Relaxed point defects in TeIn2Se4 (C2/m)

Each is one defect in a periodic cell, named by the atoms that it adds and removes. Nearby atoms may have rearranged, and its site needn't be the most stable one. Unless it was free, the lattice is the bulk crystal's, which may come from another functional.

One Se vacancy (In16Se31Te8, charge +2), relaxed in r2SCAN+rVV10:
55
Lattice="5.3217 -8.1052 -7.7534 -5.3217 -8.1052 7.7534 -12.7084 0 -0.1002" pbc="T T T"
Te -7.252 -8.106 -7.812
In -1.293 -8.118 -5.239
Se 1.323 -8.103 -4.801
In -7.987 -6.103 -4.751
In -7.979 -10.109 -4.75
Se -5.279 -10.177 -4.641
Se -5.288 -6.04 -4.646
Se -1.939 -6.277 -3.351
Se -1.922 -9.939 -3.328
Se -8.41 -12.167 -3.132
In -5.753 -12.224 -3.057
In 0.754 -10.101 -3.133
Se -8.286 -8.106 -3.062
In 0.736 -6.126 -3.125
Se -8.422 -4.042 -3.133
In -5.761 -3.995 -3.063
In -5.602 -8.107 -3.029
Se -10.746 -14.179 -0.883
Se -10.869 -10.051 -0.942
Se -10.895 -6.124 -0.927
Se -10.781 -2.052 -0.871
Se -4.471 -8.074 -0.754
Se -4.804 -12.664 -0.658
Se -4.823 -3.537 -0.659
Te -6.796 -14.263 -0.126
Te -12.637 -12.157 -0.133
Te -0.048 -8.109 -0.067
Te -12.681 -4.059 -0.115
Te -6.829 -1.96 -0.104
Te -6.345 -10.1 0.037
Te -6.348 -6.111 0.046
Se -1.857 -10.222 0.692
Se -1.873 -6.023 0.717
Se -1.704 -14.186 0.818
Se -8.219 -12.048 0.847
Se -8.09 -8.113 0.786
Se -1.728 -1.993 0.836
Se -8.243 -4.153 0.866
In -13.447 -10.18 2.867
Se -10.728 -10.168 2.921
Se -10.725 -6.063 2.938
In -13.443 -6.04 2.879
Se -4.297 -12.139 3.035
Se -4.308 -4.085 3.025
In -6.972 -12.138 3.086
In -6.99 -8.104 3.127
Se -4.332 -8.113 3.081
In -6.981 -4.076 3.101
Se -13.79 -8.115 4.491
In -11.121 -8.122 4.486
Se -7.325 -10.146 4.762
In -4.609 -10.143 4.754
Se -7.318 -6.069 4.775
In -4.601 -6.077 4.755
Se -10.23 -8.12 6.893

One Se vacancy (In16Se31Te8, charge -2), relaxed in r2SCAN+rVV10:
55
Lattice="5.3217 -8.1052 -7.7534 -5.3217 -8.1052 7.7534 -12.7084 0 -0.1002" pbc="T T T"
Te 5.301 -8.096 -7.744
In -1.566 -8.111 -5.533
Se -5.368 -10.135 -4.858
In -8.042 -10.111 -4.761
Se 1.195 -8.116 -4.828
In -8.039 -6.074 -4.758
Se -5.367 -6.064 -4.834
Se -2.02 -9.92 -3.359
Se -2.015 -6.304 -3.327
In 0.606 -10.052 -3.183
In -5.577 -8.105 -3.176
In 0.605 -6.182 -3.181
Se -8.342 -12.13 -3.087
In -5.635 -12.134 -3.106
Se -8.277 -8.094 -3.084
Se -8.34 -4.061 -3.08
In -5.637 -4.067 -3.068
Se -4.345 -11.867 -0.99
Se -10.928 -10.108 -1.009
Se -10.94 -6.105 -1
Se -4.333 -4.382 -0.963
Se -10.879 -14.186 -0.907
Se -4.489 -8.141 -0.888
Se -10.894 -2.038 -0.873
Te -6.272 -10.149 -0.078
Te -6.236 -6.077 -0.093
Te -0.002 -12.135 -0.002
Te -0.021 -8.106 -0.021
Te -0.023 -4.077 0.002
Te -6.619 -2.005 0.145
Te -6.531 -14.195 0.208
Se -1.822 -14.158 0.837
Se -8.196 -8.134 0.806
Se -8.241 -4.148 0.814
Se -1.826 -2.048 0.839
Se -8.232 -12.09 0.866
Se -1.821 -10.155 0.88
Se -1.839 -6.098 0.873
Se -4.363 -12.142 3.045
In -13.351 -10.113 3.032
In -7.065 -8.111 3.041
In -13.369 -6.081 3.026
Se -4.362 -4.071 3.014
In -7.058 -4.033 3.048
In -7.064 -12.175 3.107
Se -10.684 -10.067 3.107
Se -4.364 -8.122 3.056
Se -10.699 -6.143 3.078
In -4.666 -10.151 4.722
Se -13.759 -8.099 4.697
Se -7.341 -6.074 4.727
In -4.663 -6.068 4.69
Se -7.346 -10.115 4.764
In -11.083 -8.093 4.865
Se -9.99 -8.101 7.128

One Se vacancy (In16Se31Te8, charge +1, atomic moments summing to 0.6 μB), loosely relaxed in r2SCAN+rVV10:
55
Lattice="5.3217 -8.1052 -7.7534 -5.3217 -8.1052 7.7534 -12.7084 0 -0.1002" pbc="T T T"
Te -7.265 -8.108 -7.841
In -1.451 -8.114 -5.249
In -8.006 -10.106 -4.771
Se 1.222 -8.103 -4.788
In -8.016 -6.1 -4.773
Se -5.307 -10.164 -4.715
Se -5.318 -6.05 -4.724
Se -1.964 -9.962 -3.26
Se -1.981 -6.247 -3.287
Se -8.398 -12.161 -3.148
In -5.735 -12.198 -3.1
In 0.701 -10.085 -3.126
Se -8.287 -8.101 -3.08
In -5.604 -8.104 -3.083
In 0.684 -6.133 -3.124
Se -8.411 -4.045 -3.147
In -5.746 -4.022 -3.104
Se -10.87 -10.068 -0.951
Se -10.762 -14.174 -0.904
Se -10.897 -6.116 -0.942
Se -10.797 -2.064 -0.893
Se -4.706 -12.481 -0.756
Se -4.479 -8.068 -0.811
Se -4.729 -3.731 -0.752
Te -12.646 -12.157 -0.128
Te -0.026 -8.11 -0.054
Te -12.689 -4.061 -0.115
Te -6.618 -14.249 -0.01
Te -6.345 -10.101 0.03
Te -6.354 -6.107 0.031
Te -6.655 -1.985 0.011
Se -1.845 -10.208 0.723
Se -1.865 -6.044 0.744
Se -1.726 -14.196 0.794
Se -8.202 -12.046 0.841
Se -8.117 -8.117 0.798
Se -1.749 -1.993 0.814
Se -8.229 -4.154 0.874
In -13.422 -10.153 2.889
In -13.416 -6.061 2.897
Se -4.334 -12.151 3.028
Se -10.716 -10.125 2.964
Se -10.711 -6.105 2.977
Se -4.342 -4.069 3.024
In -7.016 -12.144 3.102
In -7.006 -8.104 3.116
Se -4.339 -8.114 3.061
In -7.02 -4.063 3.125
Se -13.779 -8.112 4.538
In -11.112 -8.121 4.61
In -4.617 -10.147 4.728
In -4.606 -6.074 4.728
Se -7.325 -10.13 4.77
Se -7.315 -6.086 4.782
Se -10.101 -8.121 6.971

One Se vacancy (In16Se31Te8, charge -1, atomic moments summing to 0.6 μB), relaxed in r2SCAN+rVV10:
55
Lattice="5.3217 -8.1052 -7.7534 -5.3217 -8.1052 7.7534 -12.7084 0 -0.1002" pbc="T T T"
Te 5.299 -8.103 -7.742
In -1.494 -8.1 -5.395
In -8.043 -10.114 -4.76
Se -5.36 -10.14 -4.831
Se 1.206 -8.113 -4.763
In -8.042 -6.079 -4.764
Se -5.36 -6.072 -4.827
Se -2.006 -9.94 -3.324
Se -2.01 -6.279 -3.314
In -5.591 -8.105 -3.161
Se -8.352 -12.145 -3.098
In -5.657 -12.146 -3.116
In 0.633 -10.08 -3.128
Se -8.282 -8.095 -3.083
In 0.629 -6.149 -3.129
Se -8.354 -4.053 -3.098
In -5.66 -4.066 -3.109
Se -10.917 -10.107 -0.956
Se -10.934 -6.098 -0.952
Se -10.883 -14.192 -0.902
Se -4.446 -12.035 -0.926
Se -4.485 -8.11 -0.879
Se -4.456 -4.193 -0.914
Se -10.902 -2.039 -0.879
Te -6.289 -10.138 -0.072
Te -6.275 -6.071 -0.073
Te -0.012 -12.141 0.002
Te -0.032 -8.108 -0.009
Te -0.04 -4.072 0.003
Te -6.531 -14.269 0.137
Te -6.564 -1.938 0.14
Se -1.826 -14.165 0.836
Se -8.188 -12.137 0.82
Se -8.178 -8.129 0.785
Se -8.2 -4.087 0.807
Se -1.836 -2.044 0.846
Se -1.842 -10.159 0.853
Se -1.857 -6.09 0.858
Se -4.352 -12.15 3.044
In -13.368 -10.117 3
Se -10.69 -10.09 3.041
In -7.052 -8.109 3.034
In -13.375 -6.081 3
Se -10.696 -6.124 3.03
Se -4.357 -4.067 3.028
In -7.048 -12.166 3.085
Se -4.359 -8.119 3.053
In -7.049 -4.047 3.066
Se -7.353 -10.126 4.737
In -4.667 -10.147 4.715
Se -13.731 -8.102 4.671
Se -7.351 -6.084 4.724
In -4.664 -6.075 4.698
In -11.048 -8.103 4.768
Se -9.945 -8.109 7.053

One In vacancy (In15Se32Te8, charge -1), loosely relaxed in r2SCAN+rVV10:
55
Lattice="5.3217 -8.1052 -7.7534 -5.3217 -8.1052 7.7534 -12.7084 0 -0.1002" pbc="T T T"
Se -2.605 -8.112 -6.73
Se 1.346 -8.127 -4.864
Se -5.37 -10.168 -4.826
Se -5.361 -6.044 -4.826
In -8.074 -10.08 -4.718
In -8.061 -6.108 -4.734
In 0.528 -9.967 -3.275
In 0.525 -6.276 -3.271
In -5.488 -8.106 -3.193
Se -8.387 -12.173 -3.109
In -5.702 -12.155 -3.129
Se -2.065 -9.995 -3.133
Se -2.06 -6.245 -3.118
In -5.705 -4.055 -3.134
Se -8.387 -4.027 -3.118
Se -8.191 -8.084 -3.022
Se -10.95 -10.114 -1.08
Se -10.947 -6.113 -1.086
Se -10.879 -14.184 -0.942
Se -4.557 -12.156 -0.875
Se -4.545 -4.05 -0.887
Se -10.868 -1.997 -0.936
Se -4.539 -8.128 -0.838
Te -12.692 -16.198 -0.09
Te 0.016 -8.1 -0.088
Te 0.008 -12.111 -0.035
Te -6.332 -10.16 -0.021
Te -6.325 -6.05 -0.018
Te 0.019 -4.075 -0.046
Te -6.328 -14.286 0.246
Te -6.316 -1.923 0.175
Se -1.789 -14.158 0.842
Se -8.142 -12.239 0.846
Se -1.837 -10.156 0.782
Se -8.202 -8.1 0.761
Se -1.828 -6.057 0.769
Se -8.128 -4.003 0.801
Se -1.782 -2.06 0.847
In -13.394 -10.136 2.934
In -13.393 -6.051 2.925
Se -4.415 -12.17 3.012
Se -10.698 -10.124 2.954
In -7.049 -8.113 3.01
Se -4.365 -8.113 3.033
Se -10.697 -6.082 2.955
Se -4.417 -4.062 2.992
In -7.123 -12.256 3.221
In -7.121 -3.97 3.177
Se -13.704 -8.096 4.6
In -11.031 -8.103 4.611
In -4.687 -10.176 4.678
Se -7.377 -10.09 4.723
Se -7.384 -6.117 4.707
In -4.691 -6.055 4.665
Se -9.866 -8.092 6.893

One In vacancy (In15Se32Te8, charge -2, atomic moments summing to 0.6 μB), relaxed in r2SCAN+rVV10:
55
Lattice="5.3217 -8.1052 -7.7534 -5.3217 -8.1052 7.7534 -12.7084 0 -0.1002" pbc="T T T"
Se -2.718 -8.104 -6.848
Se -5.365 -10.167 -4.817
Se 1.379 -8.121 -4.825
Se -5.362 -6.047 -4.818
In -8.071 -10.071 -4.708
In -8.066 -6.119 -4.723
In 0.53 -9.956 -3.255
In 0.521 -6.281 -3.261
In -5.457 -8.107 -3.178
Se -8.377 -12.166 -3.106
In -5.687 -12.15 -3.108
Se -2.05 -10.008 -3.105
Se -2.059 -6.22 -3.117
In -5.69 -4.06 -3.115
Se -8.38 -4.033 -3.113
Se -8.154 -8.088 -3
Se -10.927 -10.115 -1.069
Se -10.938 -6.096 -1.076
Se -10.861 -14.2 -0.951
Se -4.539 -12.136 -0.86
Se -4.547 -4.065 -0.864
Se -10.861 -2.005 -0.945
Se -4.517 -8.109 -0.819
Te -12.654 -8.101 -0.161
Te -12.682 -12.122 -0.13
Te -6.332 -10.155 -0.045
Te -6.336 -6.058 -0.023
Te 0.017 -4.074 -0.043
Te -6.432 -14.271 0.096
Te -6.428 -1.941 0.073
Se -1.772 -14.161 0.843
Se -8.173 -12.172 0.833
Se -1.816 -10.165 0.777
Se -8.201 -8.109 0.782
Se -1.816 -6.06 0.775
Se -8.176 -4.054 0.826
Se -1.776 -2.053 0.857
In -13.386 -10.144 2.934
In -13.383 -6.05 2.932
Se -4.406 -12.175 3.007
Se -10.696 -10.125 2.975
In -7.045 -8.108 3.028
Se -4.361 -8.116 3.047
Se -10.695 -6.083 2.98
Se -4.402 -4.054 2.999
In -7.111 -12.271 3.172
In -7.105 -3.942 3.16
Se -13.712 -8.098 4.589
In -11.037 -8.106 4.641
In -4.693 -10.19 4.677
Se -7.374 -10.108 4.712
Se -7.373 -6.102 4.707
In -4.692 -6.04 4.669
Se -9.899 -8.107 6.918
Te -18.004 -8.101 7.644

One interstitial Se atom (In16Se33Te8, charge -2), loosely relaxed in r2SCAN+rVV10:
57
Lattice="5.3217 -8.1052 -7.7534 -5.3217 -8.1052 7.7534 -12.7084 0 -0.1002" pbc="T T T"
Se -2.823 -8 -7.035
Se -5.322 -10.171 -4.835
In -1.702 -8.075 -4.796
In -8.128 -6.083 -4.785
In -8.031 -10.237 -4.739
Se 0.983 -8.087 -4.726
Se -5.459 -6.037 -4.729
Se -1.961 -10.261 -3.31
Se -8.43 -8.16 -3.161
In -5.716 -8.167 -3.211
Se -8.648 -4.043 -3.212
In -5.463 -12.204 -3.1
In 0.693 -10.142 -3.087
In 0.628 -6.066 -3.07
Se -8.111 -12.182 -2.996
Se -2.057 -6.116 -3.029
In -5.894 -4.274 -2.753
Se -4.109 -3.416 -1.182
Se -10.944 -10.119 -0.87
Se -10.866 -6.114 -0.945
Se -10.855 -1.928 -0.927
Se -10.919 -14.152 -0.818
Se -4.463 -12.074 -0.81
Se -4.914 -7.972 -0.843
Te -7.044 -5.943 -0.532
Te -6.05 -1.897 -0.227
Te -12.655 -4.061 -0.1
Te -12.697 -0.021 -0.1
Te -6.334 -14.08 -0.028
Te -0.017 -8.109 0.005
Te -0.067 -12.167 0.052
Te -6.619 -10.08 0.093
Se -8.403 -3.767 0.447
Se -1.882 -14.182 0.811
Se -1.895 -10.064 0.81
Se -1.769 -2.06 0.844
Se -8.254 -12.261 0.895
Se -1.762 -5.995 0.858
Se -8.481 -8.517 1.127
Se -5.348 -5.336 1.317
In -7.167 -4.15 2.687
Se -10.593 -6.116 2.938
Se -4.445 -12.181 2.997
In -13.413 -10.134 2.959
In -6.885 -7.951 2.986
In -13.283 -6.048 3.014
Se -10.811 -10.352 3.068
Se -4.2 -8.054 3.069
In -7.141 -12.064 3.167
Se -3.722 -4.018 3.311
In -4.559 -10.113 4.632
In -10.934 -8.228 4.552
Se -13.645 -8.078 4.631
Se -7.194 -9.966 4.723
Se -7.284 -5.958 4.694
In -4.607 -5.996 4.719
Se -9.757 -7.888 6.793

One interstitial Se atom (In16Se33Te8, charge -1, atomic moments summing to 0.6 μB), loosely relaxed in r2SCAN+rVV10:
57
Lattice="5.3217 -8.1052 -7.7534 -5.3217 -8.1052 7.7534 -12.7084 0 -0.1002" pbc="T T T"
Te 5.215 -8.141 -7.679
Se -2.809 -8.005 -7.078
Se -5.459 -6.092 -4.908
Se -5.312 -10.069 -4.823
In -1.666 -8.137 -4.843
In -8.148 -6.07 -4.797
In -8.01 -10.168 -4.733
Se 1.009 -8.157 -4.728
In -5.729 -3.968 -3.386
Se -1.973 -10.285 -3.316
In -5.694 -8.058 -3.171
Se -8.421 -3.97 -3.221
In -5.453 -12.105 -3.114
In 0.668 -10.169 -3.05
Se -8.395 -8.109 -3.127
Se -2.039 -6.172 -3.084
In 0.642 -6.144 -3.052
Se -8.085 -12.1 -2.944
Se -4.449 -3.727 -1.266
Se -10.879 -6.129 -0.911
Se -4.414 -12.078 -0.819
Se -11.006 -10.155 -0.824
Se -4.716 -7.952 -0.845
Se -10.894 -1.938 -0.824
Se -11.014 -14.199 -0.695
Te -6.731 -5.962 -0.405
Te -6.292 -1.993 -0.266
Te -6.25 -14.134 -0.091
Te -12.683 -4.066 -0.082
Te -0.074 -8.084 0.014
Te -0.161 -12.146 0.071
Te -6.397 -10.083 0.058
Se -8.364 -3.87 0.448
Se -1.983 -14.214 0.844
Se -8.133 -12.211 0.824
Se -1.989 -10.038 0.783
Se -1.801 -6.015 0.873
Se -1.863 -2.162 0.901
Se -8.309 -8.357 0.953
Se -5.125 -5.135 1.605
Se -10.815 -10.027 2.74
In -7.227 -4.206 2.742
In -13.485 -10.004 2.911
Se -10.624 -6.013 2.916
In -13.33 -5.937 3.038
In -7.034 -12.159 3.103
Se -4.352 -12.193 3.085
In -6.968 -8.092 3.076
Se -4.3 -8.119 3.166
Se -3.647 -4.137 3.54
In -10.967 -8.095 4.525
Se -13.658 -8.007 4.633
Se -7.313 -10.127 4.747
Se -7.369 -6.034 4.702
In -4.639 -10.165 4.762
In -4.706 -6.105 4.85
Se -9.779 -8.035 6.766

One interstitial Te atom (In16Se32Te9, charge +4), loosely relaxed in r2SCAN+rVV10:
57
Lattice="5.3217 -8.1052 -7.7534 -5.3217 -8.1052 7.7534 -12.7084 0 -0.1002" pbc="T T T"
Se -3.105 -8.065 -6.797
Se -5.434 -10.148 -4.774
In -8.022 -6.105 -4.807
Se -5.318 -6.118 -4.787
In -8.127 -10.144 -4.695
Se 0.956 -8.116 -4.732
In -1.704 -8.089 -4.616
In -5.631 -4.054 -3.21
Se -8.399 -12.206 -3.091
In -5.713 -12.163 -3.125
Se -8.399 -8.071 -3.099
In -5.714 -8.132 -3.123
In 0.719 -6.01 -3.08
Se -8.293 -4.05 -3.132
Se -2.032 -10.108 -2.972
In 0.673 -10.116 -2.999
Se -1.975 -6.031 -3.042
Se -4.202 -4.146 -1.037
Se -10.815 -14.215 -0.919
Se -10.778 -10.128 -0.907
Se -10.822 -6.056 -0.92
Se -10.901 -2.029 -0.934
Se -4.544 -12.191 -0.834
Se -4.542 -8.065 -0.834
Te -7.646 -2.039 -0.321
Te -12.657 -16.086 -0.142
Te -12.623 -12.117 -0.085
Te -12.653 -8.136 -0.116
Te -12.638 -4.161 -0.143
Te -6.321 -14.041 -0.04
Te -6.352 -10.125 -0.049
Te -6.325 -6.216 -0.03
Te -4.629 -2.024 0.398
Se -8.138 -12.214 0.741
Se -8.137 -8.053 0.747
Se -1.774 -14.133 0.781
Se -1.764 -10.139 0.761
Se -1.775 -6.131 0.794
Se -1.744 -2.027 0.794
Se -8.421 -4.114 0.971
Se -10.606 -10.151 2.898
In -13.322 -10.146 2.921
In -13.331 -6.07 2.95
Se -4.267 -12.163 2.958
In -6.954 -12.125 3.022
In -6.949 -8.099 3.027
Se -4.267 -8.087 2.958
Se -10.622 -6.076 2.976
Se -4.361 -4.023 3.032
In -7.026 -4.034 3.156
In -10.946 -8.144 4.548
In -4.559 -10.124 4.608
Se -13.608 -8.126 4.613
Se -7.256 -10.114 4.667
Se -7.296 -6.097 4.719
In -4.593 -6.125 4.673
Se -9.525 -8.007 6.729

One interstitial Te atom (In16Se32Te9, charge +3, atomic moments summing to 0.6 μB), loosely relaxed in r2SCAN+rVV10:
57
Lattice="5.3217 -8.1052 -7.7534 -5.3217 -8.1052 7.7534 -12.7084 0 -0.1002" pbc="T T T"
Se -3.07 -8.093 -6.832
In -8.101 -10.147 -4.757
Se -5.404 -10.148 -4.802
Se -5.305 -6.151 -4.813
In -8.002 -6.122 -4.812
In -1.594 -8.091 -4.705
Se 1.06 -8.094 -4.731
In -5.586 -4.127 -3.175
Se -8.377 -12.184 -3.113
In -5.69 -12.143 -3.133
Se -1.968 -10.105 -3.052
In -5.689 -8.152 -3.131
Se -8.374 -8.098 -3.12
Se -1.946 -6.092 -3.07
In 0.748 -6.03 -3.085
Se -8.269 -4.076 -3.127
In 0.732 -10.122 -3.044
Se -10.816 -14.196 -0.914
Se -10.778 -10.127 -0.914
Se -10.815 -6.047 -0.912
Se -4.374 -4.504 -0.935
Se -10.906 -2.015 -0.918
Se -4.605 -12.16 -0.81
Se -4.615 -8.108 -0.801
Te -7.623 -2.033 -0.415
Te -12.66 -4.146 -0.154
Te -12.674 -16.091 -0.142
Te -12.614 -12.11 -0.086
Te -12.631 -8.134 -0.109
Te -6.372 -14.001 -0.036
Te -6.498 -10.135 0.029
Te -6.402 -6.278 -0.033
Te -4.66 -2.019 0.151
Se -1.774 -14.115 0.791
Se -8.246 -12.145 0.845
Se -1.742 -10.125 0.81
Se -1.773 -6.134 0.791
Se -1.761 -2.02 0.754
Se -8.264 -8.174 0.857
Se -8.382 -4.084 0.92
In -13.32 -6.055 2.939
Se -10.617 -6.039 2.94
Se -4.293 -12.145 2.975
Se -10.577 -10.151 3.017
In -13.277 -10.144 2.962
Se -4.299 -8.101 2.982
Se -4.269 -4.044 3.02
In -6.982 -12.125 3.072
In -6.984 -8.101 3.073
In -6.927 -4.023 3.063
In -4.581 -10.125 4.638
Se -13.585 -8.097 4.62
In -10.902 -8.062 4.577
Se -7.272 -10.116 4.746
In -4.579 -6.1 4.67
Se -7.276 -6.032 4.687
Se -9.647 -7.688 6.802

One interstitial In atom (In17Se32Te8, charge +3), loosely relaxed in r2SCAN+rVV10:
57
Lattice="5.3217 -8.1052 -7.7534 -5.3217 -8.1052 7.7534 -12.7084 0 -0.1002" pbc="T T T"
Se -2.995 -8.069 -6.882
Se -5.292 -6.178 -4.854
Se 0.94 -8.079 -4.82
In -8.001 -6.092 -4.834
In -8.025 -10.113 -4.68
Se -5.368 -10.134 -4.689
In -1.759 -8.051 -4.659
In -5.577 -4.05 -3.42
Se -8.262 -4.05 -3.205
Se -8.439 -12.148 -3.079
In 0.654 -10.011 -3.102
Se -8.386 -8.04 -3.12
In 0.71 -6.06 -3.143
In -5.716 -12.157 -3.027
Se -2.003 -10.108 -3.001
In -5.685 -8.086 -3.049
Se -1.968 -6.033 -2.981
Se -10.714 -14.213 -1.041
Se -10.721 -10.056 -1.019
Se -10.723 -6.016 -1.015
Se -10.715 -2.065 -1.026
Se -4.948 -4.081 -0.915
Se -4.58 -12.169 -0.76
Se -4.644 -8.057 -0.747
Te -12.403 -16.051 -0.245
Te -12.433 -8.22 -0.246
Te -12.327 -4.032 -0.179
Te -12.677 -12.144 -0.135
Te -6.405 -14.182 0.024
Te -6.4 -10.164 0.031
Te -6.669 -6.205 0.039
Te -6.647 -1.95 0.07
Se -1.663 -14.151 0.684
Se -1.672 -10.156 0.692
Se -8.237 -12.175 0.825
In -3.077 -4.031 0.787
Se -8.32 -8.179 0.878
Se -1.758 -6.214 0.862
Se -8.404 -4.076 0.859
Se -1.735 -1.87 0.867
Se -4.305 -12.165 2.941
In -13.333 -10.105 2.925
Se -10.623 -10.03 2.901
Se -4.397 -8.147 2.923
In -6.999 -12.156 3.042
Se -4.494 -4.054 3.048
In -7.098 -8.153 3.111
In -13.354 -6.071 3.06
Se -10.697 -6.076 3.064
In -7.239 -4.042 3.092
In -4.613 -10.162 4.605
Se -13.728 -8.144 4.621
In -4.669 -6.216 4.636
In -11.027 -8.12 4.706
Se -7.289 -10.18 4.78
Se -7.325 -6.085 4.752
Se -9.971 -8.182 6.999

One interstitial In atom (In17Se32Te8, charge +1), loosely relaxed in r2SCAN+rVV10:
57
Lattice="5.3217 -8.1052 -7.7534 -5.3217 -8.1052 7.7534 -12.7084 0 -0.1002" pbc="T T T"
Se -3.327 -7.615 -6.967
In -1.701 -8.216 -5.081
Se 1.06 -8.177 -4.878
Se -5.418 -10.125 -4.81
In -8.092 -10.095 -4.668
In -8.053 -6.001 -4.744
Se -5.398 -5.953 -4.734
Se -1.901 -6.258 -3.26
In -5.64 -8.054 -3.183
In 0.721 -6.138 -3.238
Se -8.404 -12.141 -3.084
In -5.691 -12.12 -3.078
Se -2.056 -10.055 -3.148
In 0.601 -10.029 -3.088
Se -8.358 -8.038 -3.084
Se -8.409 -3.97 -3.079
In -5.738 -3.97 -3.002
Se -4.005 -4.704 -1.288
Se -10.802 -14.101 -0.969
Se -10.85 -10.086 -0.988
Se -10.831 -6.082 -1.046
Se -10.825 -1.994 -0.978
Se -4.502 -8.202 -0.907
Se -4.562 -12.082 -0.823
Te -12.5 -15.992 -0.188
Te -12.556 -4.132 -0.19
Te -6.345 -10.173 -0.069
Te -12.641 -8.089 -0.135
Te -6.235 -6.249 -0.064
Te -6.722 -14.102 0.025
Te -0.026 -12.042 0.006
Te -6.583 -1.95 0.142
In -4.05 -2.946 0.561
Se -1.752 -14.124 0.805
Se -8.327 -11.937 0.848
Se -1.778 -10.096 0.819
Se -8.159 -7.986 0.758
Se -1.744 -6.082 0.821
Se -8.115 -4.119 0.812
Se -1.653 -1.99 0.805
Se -4.34 -12.156 2.933
In -7.051 -12.205 3.031
In -13.354 -10.056 3.007
In -7.057 -8.164 3.032
Se -4.352 -8.146 2.955
Se -10.674 -6.052 3.029
In -13.35 -6.047 2.999
Se -10.673 -10.065 3.084
In -7.136 -4.103 3.141
Se -4.397 -4.064 3.076
In -4.629 -10.18 4.638
Se -7.312 -10.158 4.72
Se -13.732 -8.052 4.661
In -11.035 -8.037 4.735
In -4.669 -6.227 4.679
Se -7.336 -6.141 4.752
Se -10.037 -7.955 7.05

One interstitial In atom (In17Se32Te8, charge +2, atomic moments summing to 0.7 μB), relaxed in r2SCAN+rVV10:
57
Lattice="5.3217 -8.1052 -7.7534 -5.3217 -8.1052 7.7534 -12.7084 0 -0.1002" pbc="T T T"
Se -2.965 -8.09 -6.889
Se -5.327 -6.181 -4.881
In -8.038 -6.112 -4.85
Se 0.935 -8.12 -4.775
In -8.017 -10.096 -4.728
Se -5.355 -10.135 -4.695
In -1.759 -8.065 -4.653
In -5.674 -4.046 -3.449
Se -8.353 -4.048 -3.253
Se -8.439 -12.147 -3.135
Se -8.391 -8.053 -3.12
In -5.689 -8.076 -3.068
In 0.704 -6.076 -3.126
In -5.73 -12.158 -3.039
Se -2.06 -10.088 -2.971
In 0.611 -10.014 -2.996
Se -1.977 -6.044 -2.974
Se -10.649 -14.156 -1.018
Se -10.643 -10.132 -1.015
Se -10.719 -6.026 -1.011
Se -4.885 -4.058 -1.012
Se -10.714 -2.06 -1.023
Se -4.582 -12.17 -0.777
Se -4.629 -8.057 -0.775
Te -12.455 -16.061 -0.199
Te -12.471 -8.228 -0.185
Te -12.328 -4.037 -0.201
Te -12.552 -12.141 -0.149
Te -6.417 -14.187 -0.005
Te -6.402 -10.151 -0.004
Te -6.6 -6.149 0.022
Te -6.604 -1.987 0.02
Se -1.648 -14.167 0.66
Se -1.659 -10.14 0.66
Se -8.224 -12.164 0.833
Se -1.679 -6.257 0.802
Se -1.674 -1.831 0.808
Se -8.278 -8.146 0.86
Se -8.356 -4.072 0.876
In -3.099 -4.04 0.875
In -13.373 -10.088 2.904
Se -10.664 -10.022 2.866
Se -4.335 -12.17 2.957
Se -4.398 -8.107 2.972
In -13.342 -6.09 3.019
In -7.025 -12.156 3.068
In -7.092 -8.137 3.106
Se -10.68 -6.079 3.06
In -7.228 -4.043 3.143
Se -4.526 -4.06 3.196
In -4.619 -10.153 4.618
Se -13.732 -8.137 4.622
In -11.03 -8.133 4.687
Se -7.299 -10.162 4.779
In -4.717 -6.219 4.754
Se -7.389 -6.11 4.777
Se -9.966 -8.17 6.978

Se in place of one In atom (In15Se33Te8, charge +1), loosely relaxed in r2SCAN+rVV10:
56
Lattice="5.3217 -8.1052 -7.7534 -5.3217 -8.1052 7.7534 -12.7084 0 -0.1002" pbc="T T T"
Te -7.366 -8.101 -7.818
Se -3.226 -8.072 -6.897
Se -1.59 -8.107 -5.211
Se -5.311 -10.167 -4.737
In -8.012 -10.084 -4.742
Se 1.46 -8.11 -4.748
In -8.017 -6.096 -4.744
Se -5.317 -6.022 -4.74
Se -1.93 -9.913 -3.31
Se -1.956 -6.315 -3.328
In 0.807 -10.052 -3.188
In 0.788 -6.191 -3.175
In -5.711 -12.181 -3.106
Se -8.384 -12.149 -3.111
In -5.543 -8.093 -3.112
Se -8.4 -4.041 -3.109
In -5.729 -4.018 -3.097
Se -8.204 -8.092 -3.036
Se -10.868 -14.161 -0.898
Se -10.909 -10.092 -0.943
Se -10.927 -6.104 -0.932
Se -10.887 -2.071 -0.885
Se -4.62 -12.314 -0.793
Se -4.466 -8.093 -0.81
Se -4.633 -3.877 -0.788
Te -6.477 -14.155 0.02
Te -0.029 -12.111 -0.034
Te -6.349 -10.092 -0.016
Te -0.033 -8.1 -0.019
Te -6.367 -6.117 -0.02
Te -0.048 -4.09 -0.011
Te -6.482 -2.046 0.033
Se -1.781 -14.169 0.843
Se -8.217 -12.069 0.804
Se -1.878 -10.159 0.793
Se -8.153 -8.108 0.796
Se -1.888 -6.089 0.804
Se -8.222 -4.142 0.82
Se -1.795 -2.03 0.854
Se -4.337 -12.161 3.025
In -6.997 -12.146 3.038
In -13.426 -10.131 2.951
Se -10.728 -10.122 2.965
In -13.423 -6.061 2.955
Se -10.723 -6.087 2.966
In -6.992 -4.074 3.049
Se -4.329 -4.08 3.013
In -7.052 -8.114 3.107
Se -4.377 -8.13 3.057
Se -13.741 -8.101 4.62
In -11.06 -8.106 4.613
Se -7.362 -10.176 4.744
In -4.655 -10.16 4.72
Se -7.344 -6.056 4.748
In -4.635 -6.088 4.706
Se -10.003 -8.108 6.939
